Relaxed point defects in ZnGaAlO4 (Imma)

Each is one defect in a periodic cell, named by the atoms that it adds and removes. Nearby atoms may have rearranged, and its site needn't be the most stable one. Unless it was free, the lattice is the bulk crystal's, which may come from another functional.

One interstitial F atom (Al12FGa12O48Zn12, charge -1), relaxed in r2SCAN:
85
Lattice="5.7602 0 -8.2198 5.7602 0 8.2198 2.8801 -8.7524 4.1099" pbc="T T T"
Zn 5.768 -1.444 -5.137
O 7.315 -4.375 -4.257
O 4.221 -1.458 -3.953
O 7.333 -1.479 -3.963
Zn 5.756 -4.394 -3.062
O 8.65 -8.58 -2.142
Al 7.181 -7.298 -2.093
O 8.649 -6.016 -2.142
O 8.653 -2.752 -2.114
Al 4.326 -1.461 -2.053
O 2.793 -0.288 -2.114
O 8.659 -0.198 -2.121
O 5.746 -6.022 -2
O 5.77 -2.783 -1.97
Al 7.216 -1.503 -2.034
O 5.859 -0.291 -1.991
Zn 8.648 -4.399 -1.027
O 7.097 -7.301 -0.279
O 10.221 -7.297 -0.155
O 4.43 -1.457 -0.151
O 1.318 -1.478 -0.14
O 7.095 -1.485 -0.126
O 10.198 -1.468 -0.147
Ga 5.784 -8.746 0.032
Ga 5.784 -5.855 0.036
Ga 5.764 -2.924 0.003
O 4.434 -4.361 0.131
O 10.215 -4.364 0.146
O 7.1 -4.389 0.156
Zn 8.703 -7.301 0.984
Zn 8.638 -1.453 1.047
Zn 2.884 -1.445 1.034
O 5.667 -5.554 1.997
O 11.54 -5.646 1.988
Al 4.314 -4.34 2.04
O 5.761 -3.062 1.977
O 11.534 -3.091 1.995
F 7.213 -7.286 2.067
O 2.871 -5.646 2.125
O 8.744 -5.551 2.116
Al 1.446 -4.376 2.058
Al 7.205 -4.386 2.056
Al 10.098 -4.339 2.076
O 2.878 -3.091 2.122
O 8.65 -3.061 2.14
Zn 5.704 -7.302 3.126
Zn 11.509 -7.298 3.057
Zn 5.773 -1.454 3.071
O 4.197 -4.363 3.97
O 7.309 -4.389 3.956
O 9.975 -4.359 3.984
Ga 8.625 -8.745 4.086
Ga 8.622 -5.857 4.077
Ga 2.878 -5.826 4.104
Ga 2.883 -2.922 4.115
Ga 8.644 -2.923 4.115
Ga 2.89 -0.016 4.121
O 9.96 -7.299 4.243
O 13.076 -7.297 4.239
O 7.314 -1.484 4.244
O 4.189 -7.297 4.271
O 4.213 -1.468 4.265
O 7.31 -7.3 4.401
Zn 5.764 -4.396 5.143
O 8.665 -8.578 6.119
O 8.664 -6.023 6.117
O 8.642 -2.781 6.089
O 11.507 -8.576 6.217
Al 4.326 -7.298 6.168
Al 7.229 -7.298 6.211
Al 10.084 -7.299 6.167
O 5.759 -2.751 6.232
Al 4.326 -1.468 6.169
Al 7.195 -1.502 6.151
O 5.752 -0.197 6.237
O 5.76 -8.581 6.258
O 5.76 -6.015 6.256
Zn 8.653 -4.395 7.177
O 7.094 -7.299 8.098
O 10.209 -7.3 8.091
Ga 5.771 -5.827 8.23
Ga 5.766 -2.922 8.223
Ga 5.758 -0.015 8.215
O 7.095 -4.375 8.374
Zn 8.66 -7.297 9.277

One interstitial F atom (Al12FGa12O48Zn12, charge +1), loosely relaxed in r2SCAN:
85
Lattice="5.7602 0 -8.2198 5.7602 0 8.2198 2.8801 -8.7524 4.1099" pbc="T T T"
Zn 5.724 -1.617 -5.025
O 7.343 -4.366 -4.244
O 7.329 -1.439 -3.97
O 4.191 -1.444 -3.916
Zn 5.771 -4.38 -3.069
F 8.934 -8.595 -2.097
Al 7.257 -7.135 -2.068
O 8.713 -6.029 -2.112
O 8.667 -2.73 -2.137
Al 7.22 -1.446 -2.065
O 2.894 -0.175 -2.08
O 8.668 -0.171 -2.13
O 5.763 -6.079 -2.008
O 5.782 -2.739 -1.997
Al 4.336 -1.462 -2.023
O 5.778 -0.18 -1.981
Zn 8.686 -4.35 -1.039
O 7.083 -7.31 -0.186
O 10.216 -7.27 -0.166
O 7.104 -1.464 -0.174
O 10.269 -1.454 -0.227
O 4.461 -1.457 -0.134
O 1.341 -1.426 -0.138
Ga 5.773 -5.828 0.021
Ga 5.785 -2.917 -0.007
Ga 5.782 0 0.016
Ga 5.725 -8.744 0.1
O 4.469 -4.367 0.144
O 7.118 -4.387 0.129
O 10.224 -4.365 0.154
Zn 8.695 -1.683 0.874
Zn 8.656 -7.309 1.03
Zn 2.905 -1.431 1.05
O 9.564 -0.11 1.895
O 11.553 -5.654 2.007
O 5.79 -5.644 1.988
Al 4.355 -4.346 2.046
O 5.803 -3.09 1.976
O 11.538 -3.096 1.983
O 8.671 -5.674 2.115
O 2.917 -5.625 2.121
Al 1.47 -4.367 2.061
Al 7.231 -4.385 2.052
Al 10.105 -4.398 2.061
O 2.903 -3.081 2.123
O 8.674 -3.134 2.127
O 8.141 -0.087 2.282
Zn 5.811 -7.271 3.076
Zn 11.552 -7.303 3.098
Zn 5.811 -1.446 3.066
O 7.349 -4.382 3.949
O 4.245 -4.354 3.956
O 9.991 -4.371 3.966
Ga 2.95 -5.796 4.082
Ga 8.668 -5.834 4.098
Ga 2.906 -2.9 4.098
Ga 8.645 -2.918 4.123
O 13.186 -7.254 4.244
O 4.224 -1.449 4.234
O 4.245 -7.289 4.268
O 7.35 -7.277 4.259
O 9.994 -7.299 4.288
O 7.311 -1.495 4.319
Zn 5.812 -4.342 5.127
O 8.598 -8.542 6.115
Al 4.46 -7.207 6.148
O 8.647 -5.982 6.1
O 8.666 -2.737 6.123
Al 4.357 -1.464 6.117
O 5.8 -8.533 6.23
Al 7.223 -7.268 6.167
Al 10.005 -7.246 6.199
O 5.818 -5.964 6.233
O 5.797 -2.74 6.23
Al 7.228 -1.484 6.179
O 5.795 -0.172 6.17
Zn 8.659 -4.358 7.203
O 7.095 -7.266 8.075
O 10.201 -7.242 8.106
Ga 5.784 -8.733 8.216
Ga 5.789 -5.818 8.243
Ga 5.801 -2.913 8.21
O 7.111 -4.362 8.385
Zn 8.637 -7.254 9.255
Ga 8.68 -8.715 12.182

One interstitial F atom (Al12FGa12O48Zn12, charge +3), loosely relaxed in r2SCAN:
85
Lattice="5.7602 0 -8.2198 5.7602 0 8.2198 2.8801 -8.7524 4.1099" pbc="T T T"
Al 7.231 -4.31 -6.119
Zn 5.779 -1.386 -5.115
O 7.298 -4.342 -4.241
Ga 8.609 -5.799 -4.125
Ga 8.644 -2.918 -4.063
O 4.213 -1.433 -3.939
O 7.328 -1.421 -3.924
Zn 5.769 -4.353 -3.04
O 8.641 -5.992 -2.163
O 8.638 -8.525 -2.134
Al 7.191 -7.255 -2.082
O 8.645 -2.726 -2.086
O 8.638 -0.161 -2.104
O 2.923 -0.142 -2.121
O 5.75 -5.992 -1.959
O 5.769 -2.729 -1.95
Al 4.317 -1.493 -2.005
Al 7.221 -1.457 -2.008
Al 10.087 -1.46 -2.018
O 5.761 -0.214 -1.884
Zn 8.636 -4.383 -1.029
O 10.109 -7.41 -0.329
O 7.022 -7.265 -0.147
O 1.339 -1.389 -0.129
O 4.432 -1.444 -0.1
O 7.093 -1.441 -0.097
O 10.195 -1.443 -0.12
Ga 5.721 -5.768 0.013
Ga 5.776 -2.891 0.032
Ga 5.763 -0.001 0.094
O 7.109 -4.363 0.206
O 10.216 -4.371 0.198
O 4.442 -4.332 0.194
O 9.334 -6.54 0.316
Zn 2.881 -1.439 1.075
Zn 8.649 -1.448 1.068
Zn 8.033 -7.466 1.399
O 5.791 -5.625 2.013
O 11.508 -5.607 1.985
O 5.742 -3.05 2.025
O 11.545 -3.028 2.01
O 2.869 -5.611 2.127
Al 4.308 -4.335 2.09
Al 7.125 -4.257 2.11
Al 10.171 -4.258 2.111
O 8.656 -3.121 2.148
F 8.516 -5.622 2.235
O 2.889 -3.053 2.174
Zn 5.746 -7.264 3.09
Zn 11.479 -7.265 3.081
Zn 5.766 -1.428 3.104
O 4.204 -4.368 3.982
O 7.318 -4.359 4.002
O 9.955 -4.39 3.971
Ga 14.37 -8.718 4.084
Ga 8.651 -2.895 4.141
Ga 2.971 -0.074 4.146
Ga 8.586 -0.021 4.101
O 4.187 -7.267 4.201
O 13.053 -7.272 4.25
O 7.313 -7.246 4.292
O 9.928 -7.24 4.298
Ga 8.623 -5.771 4.324
O 4.24 -1.48 4.301
O 7.313 -1.457 4.287
Zn 5.736 -4.33 5.17
Al 4.33 -7.257 6.011
O 8.643 -2.711 6.116
O 8.625 -8.534 6.156
Al 7.188 -7.288 6.215
Al 10.079 -7.273 6.212
O 8.615 -5.994 6.219
Al 7.203 -1.433 6.189
O 5.757 -0.169 6.238
O 5.747 -8.532 6.277
O 11.518 -8.55 6.254
O 5.744 -5.983 6.298
O 5.776 -2.722 6.285
Zn 8.68 -4.303 7.226
O 7.02 -7.266 8.139
O 10.192 -7.271 8.112
Ga 5.935 -5.684 8.233
Ga 5.801 -2.828 8.251
O 7.138 -4.262 8.415
Zn 8.644 -7.268 9.299

One interstitial F atom (Al12FGa12O48Zn12, atomic moments summing to 1 μB), relaxed in r2SCAN:
85
Lattice="5.7602 0 -8.2198 5.7602 0 8.2198 2.8801 -8.7524 4.1099" pbc="T T T"
Zn 5.768 -1.448 -5.141
O 7.319 -4.376 -4.258
Ga 2.891 -0.002 -4.103
O 7.329 -1.474 -3.962
O 4.216 -1.45 -3.949
Zn 5.766 -4.387 -3.066
O 8.656 -8.578 -2.146
Al 7.195 -7.298 -2.099
O 8.656 -6.019 -2.144
O 8.651 -2.753 -2.115
Al 4.326 -1.473 -2.051
O 2.798 -0.265 -2.112
O 8.656 -0.197 -2.118
O 5.755 -6.023 -2.002
O 5.769 -2.769 -1.973
Al 7.225 -1.5 -2.042
O 5.854 -0.266 -1.993
Zn 8.65 -4.396 -1.031
O 7.109 -7.299 -0.265
O 4.433 -1.448 -0.153
O 10.199 -7.298 -0.138
O 1.321 -1.474 -0.141
O 7.093 -1.479 -0.131
O 10.199 -1.468 -0.148
Ga 5.772 -5.842 0.009
Ga 5.765 -2.923 0.002
Ga 5.757 -0.001 -0.001
O 4.436 -4.364 0.137
O 10.21 -4.369 0.148
O 7.097 -4.395 0.161
Zn 8.694 -7.3 0.993
Zn 8.645 -1.46 1.043
Zn 2.881 -1.448 1.039
O 5.675 -5.579 1.998
O 11.537 -5.648 1.991
Al 4.305 -4.345 2.047
O 5.762 -3.076 1.978
O 11.531 -3.09 1.994
F 7.209 -7.292 2.062
O 2.873 -5.646 2.125
O 8.737 -5.578 2.116
Al 1.445 -4.373 2.057
Al 7.206 -4.371 2.059
Al 10.106 -4.344 2.069
O 2.88 -3.091 2.123
O 8.649 -3.075 2.138
Zn 5.715 -7.3 3.118
Zn 11.513 -7.299 3.06
Zn 5.764 -1.46 3.073
O 4.199 -4.37 3.968
O 7.311 -4.396 3.956
O 9.975 -4.364 3.979
Ga 2.877 -5.828 4.101
Ga 8.638 -5.842 4.107
Ga 2.884 -2.921 4.115
Ga 8.644 -2.924 4.114
Ga 2.892 -0.02 4.125
O 9.956 -7.298 4.247
O 13.083 -7.3 4.236
O 7.316 -1.48 4.247
O 4.214 -7.298 4.253
O 4.213 -1.47 4.264
O 7.299 -7.297 4.382
Zn 5.759 -4.394 5.149
O 8.657 -8.576 6.119
O 8.656 -6.023 6.119
O 8.642 -2.768 6.089
O 11.514 -8.575 6.216
Al 4.325 -7.298 6.167
Al 7.216 -7.298 6.215
Al 10.085 -7.298 6.168
O 5.761 -2.752 6.233
Al 4.325 -1.471 6.168
Al 7.187 -1.498 6.158
O 5.754 -0.197 6.234
O 5.754 -8.577 6.262
O 5.754 -6.019 6.261
Zn 8.645 -4.387 7.181
O 7.085 -7.298 8.099
O 10.213 -7.298 8.089
Ga 5.772 -5.824 8.235
Ga 5.766 -2.923 8.223
Ga 5.759 -0.018 8.211
O 7.095 -4.374 8.373
Zn 8.653 -7.298 9.276

One interstitial F atom (Al12FGa12O48Zn12, charge +2, atomic moments summing to 0.9 μB), loosely relaxed in r2SCAN:
85
Lattice="5.7602 0 -8.2198 5.7602 0 8.2198 2.8801 -8.7524 4.1099" pbc="T T T"
Zn 5.764 -1.653 -4.999
O 7.349 -4.377 -4.239
O 7.35 -1.443 -3.963
O 4.195 -1.416 -3.937
Zn 5.772 -4.376 -3.076
F 8.85 -8.569 -2.059
Al 7.281 -7.087 -2.057
O 8.725 -6.007 -2.113
O 8.677 -2.723 -2.126
Al 7.223 -1.443 -2.07
O 8.675 -0.169 -2.125
O 5.761 -6.081 -2.007
O 5.78 -2.739 -2.004
Al 4.346 -1.463 -2.015
O 2.898 -0.173 -2.036
O 5.776 -0.179 -1.983
Zn 8.7 -4.35 -1.043
O 7.089 -7.332 -0.205
O 10.22 -7.268 -0.159
O 7.092 -1.464 -0.185
O 10.271 -1.437 -0.204
O 4.461 -1.459 -0.128
O 1.342 -1.424 -0.126
Ga 5.775 -5.82 0.014
Ga 5.77 -2.921 -0.011
O 4.464 -4.382 0.139
O 7.121 -4.387 0.124
Ga 5.747 -8.715 0.2
O 10.229 -4.354 0.159
Zn 8.685 -1.856 0.757
Zn 8.669 -7.308 1.035
Zn 2.908 -1.434 1.061
O 9.46 -0.099 1.908
O 5.789 -5.658 1.977
O 11.558 -5.657 2.01
Al 4.356 -4.351 2.048
O 5.806 -3.095 1.97
O 11.543 -3.101 1.99
O 8.667 -5.677 2.116
O 2.922 -5.644 2.124
Al 1.477 -4.372 2.063
Al 7.226 -4.394 2.055
Al 10.113 -4.409 2.066
O 2.908 -3.089 2.125
O 8.677 -3.143 2.129
O 8.108 -0.123 2.112
Zn 5.796 -7.256 3.107
Zn 11.546 -7.3 3.092
Zn 5.799 -1.449 3.056
O 7.344 -4.366 3.949
O 4.254 -4.361 3.957
O 9.988 -4.368 3.967
Ga 8.65 -8.743 4.12
Ga 2.953 -5.795 4.084
Ga 8.653 -5.824 4.096
Ga 2.923 -2.907 4.101
Ga 8.649 -2.912 4.116
O 4.234 -1.449 4.236
O 4.228 -7.292 4.289
O 7.344 -7.27 4.264
O 9.991 -7.291 4.289
O 13.166 -7.289 4.288
O 7.341 -1.44 4.286
Zn 5.812 -4.341 5.137
O 8.61 -8.534 6.111
O 8.632 -5.962 6.101
O 8.666 -2.721 6.105
Al 4.363 -1.452 6.115
O 5.787 -8.535 6.235
Al 7.213 -7.266 6.166
Al 4.457 -7.205 6.166
Al 9.976 -7.201 6.188
O 5.815 -5.963 6.24
O 5.803 -2.728 6.232
Al 7.228 -1.48 6.185
O 5.805 -0.165 6.175
Zn 8.653 -4.337 7.199
O 7.104 -7.266 8.072
O 10.229 -7.292 8.071
Ga 5.795 -8.731 8.221
Ga 5.798 -5.816 8.245
Ga 5.819 -2.914 8.218
O 7.118 -4.362 8.388
Zn 8.641 -7.258 9.245
Ga 8.698 -8.715 12.183

One interstitial H atom (Al8Ga8HO32Zn8, net moment 1 μB), relaxed in r2SCAN with the lattice free:
57
Lattice="5.7653 -5.8518 -0.0064 -5.7563 0 -8.2232 -11.5125 11.7037 -16.4465" pbc="T T T"
O -12.846 7.316 -24.514
O -11.533 6.033 -22.661
Ga -8.645 5.852 -20.543
O -9.975 4.388 -20.4
O -13.091 10.244 -20.404
Zn -11.533 7.316 -19.501
O -8.628 3.137 -18.561
O -8.653 5.679 -18.562
Al -7.209 4.39 -18.491
O -11.532 8.954 -18.413
Zn -8.651 7.316 -17.474
O -7.094 4.388 -16.571
O -10.21 10.245 -16.574
Ga -5.774 2.928 -16.439
Ga -5.77 5.85 -16.426
O -7.107 1.464 -16.295
O -10.216 7.316 -16.294
Zn -8.651 4.384 -15.387
O -5.775 0.184 -14.459
O -5.775 2.744 -14.459
Al -4.328 1.464 -14.399
Al -7.214 7.316 -14.376
O -8.651 6.033 -14.314
O -8.651 8.599 -14.314
Zn -5.777 4.384 -13.365
O -4.216 1.464 -12.512
O -7.339 7.316 -12.461
Ga -2.892 -0.002 -12.332
Ga -2.892 2.93 -12.332
O -4.218 -1.459 -12.177
O -7.334 4.388 -12.18
Zn -5.771 1.464 -11.284
O -2.896 -2.75 -10.339
Al -1.453 -1.462 -10.267
O -2.872 -0.209 -10.338
H -4.336 1.465 -10.264
Al -4.336 4.401 -10.264
O -5.8 3.137 -10.191
O -5.775 5.679 -10.19
Zn -2.901 1.464 -9.244
O -4.453 4.387 -8.351
O -1.337 -1.46 -8.348
Ga -0.014 -2.921 -8.203
Ga -0.018 0 -8.215
O -4.455 1.464 -8.016
Zn -2.895 -1.455 -7.163
O -0.02 -3.105 -6.215
Al -1.458 1.464 -6.153
Al 1.422 -4.388 -6.135
O -2.897 0.184 -6.07
O -2.897 2.744 -6.07
Zn -0.02 -1.455 -5.142
O 1.545 -4.388 -4.235
O -1.565 1.464 -4.233
Ga 2.868 -2.924 -4.096
Al 1.42 -1.472 -2.041
O -0.044 -0.209 -1.967
